Relaxed surfaces of InNi3N (Pm-3m)

Miller indices refer to the conventional cell with roughly a = 3.8 Å. A slab's termination, or an adsorbate's site, needn't be the most stable one. Unless it was free, the lattice is the bulk crystal's, which may come from another functional.

A (100) slab (2 In, 2 N and 6 Ni atoms), relaxed in r2SCAN with the first 5 atoms held:
10
Lattice="3.8373 0 0 0 3.8373 0 0 0 20.096" pbc="T T F"
In 0 0 5.689
Ni 1.919 1.919 6.018
Ni 1.919 0 7.839
Ni 0 1.919 7.839
N 1.919 1.919 7.839
In 0 0 9.762
Ni 1.919 1.919 9.758
Ni 1.919 0 11.585
Ni 0 1.919 11.585
N 1.919 1.919 11.683

A (100) slab with H added as an adsorbate (1 H, 4 In, 4 N and 12 Ni atoms), relaxed in r2SCAN with the first 10 atoms held:
21
Lattice="3.8373 3.8373 0 -3.8373 3.8373 0 0 0 20.096" pbc="T T F"
In 0 0 5.689
In 0 3.837 5.689
Ni -1.919 1.919 6.018
Ni 1.919 1.919 6.018
N -1.919 1.919 7.839
Ni 0 1.919 7.839
N 1.919 1.919 7.839
Ni -1.919 3.837 7.839
Ni 1.919 3.837 7.839
Ni 0 5.756 7.839
Ni -1.919 1.919 9.74
Ni 1.919 1.919 9.688
In 0 0 9.781
In 0 3.837 9.781
Ni -0.013 1.919 11.601
Ni -1.919 3.824 11.601
Ni 1.919 3.85 11.601
Ni 0.013 5.756 11.601
N -1.919 1.919 11.661
N 1.919 1.919 12.085
H 1.919 1.919 13.112

A (100) slab with H added as an adsorbate (1 H, 4 In, 4 N and 12 Ni atoms), relaxed in r2SCAN with the first 10 atoms held:
21
Lattice="3.8373 3.8373 0 -3.8373 3.8373 0 0 0 20.096" pbc="T T F"
N -1.919 1.919 5.914
N 1.919 1.919 5.914
Ni 0 1.919 6.013
Ni -1.919 3.837 6.013
Ni 1.919 3.837 6.013
Ni 0 5.756 6.013
In 0 0 7.839
Ni -1.919 1.919 7.839
Ni 1.919 1.919 7.839
In 0 3.837 7.839
N -1.919 1.919 9.743
Ni 0.004 1.919 9.757
N 1.919 1.919 9.766
Ni -1.919 3.841 9.757
Ni 1.919 3.833 9.757
Ni -0.004 5.756 9.757
Ni -1.919 1.919 11.555
Ni 1.919 1.919 11.675
In 0 0 11.875
In 0 3.837 11.875
H 1.919 1.919 13.158

A (100) slab with H added as an adsorbate (1 H, 4 In, 4 N and 12 Ni atoms), relaxed in r2SCAN with the first 10 atoms held:
21
Lattice="3.8373 3.8373 0 -3.8373 3.8373 0 0 0 20.096" pbc="T T F"
In 0 0 5.689
In 0 3.837 5.689
Ni -1.919 1.919 6.018
Ni 1.919 1.919 6.018
N -1.919 1.919 7.839
Ni 0 1.919 7.839
N 1.919 1.919 7.839
Ni -1.919 3.837 7.839
Ni 1.919 3.837 7.839
Ni 0 5.756 7.839
In 0 0 9.663
Ni -1.919 1.919 9.781
Ni 1.919 1.919 9.781
In 0 3.837 9.83
Ni 0 1.811 11.656
N -1.919 1.919 11.685
N 1.919 1.919 11.685
Ni -2.026 3.837 11.656
Ni 2.026 3.837 11.656
Ni 0 5.864 11.656
H 0 0 12.101

A (100) slab (4 In, 4 N and 12 Ni atoms), relaxed in r2SCAN with the first 10 atoms held:
20
Lattice="3.8373 3.8373 0 -3.8373 3.8373 0 0 0 20.096" pbc="T T F"
In 0 0 5.689
In 0 3.837 5.689
Ni -1.919 1.919 6.018
Ni 1.919 1.919 6.018
N -1.919 1.919 7.839
Ni 0 1.919 7.839
N 1.919 1.919 7.839
Ni -1.919 3.837 7.839
Ni 1.919 3.837 7.839
Ni 0 5.756 7.839
In 0 0 9.766
Ni -1.919 1.919 9.755
Ni 1.919 1.919 9.756
In 0 3.837 9.766
Ni 0 1.919 11.588
Ni -1.919 3.837 11.588
Ni 1.919 3.837 11.588
Ni 0 5.756 11.588
N -1.919 1.919 11.682
N 1.919 1.919 11.682
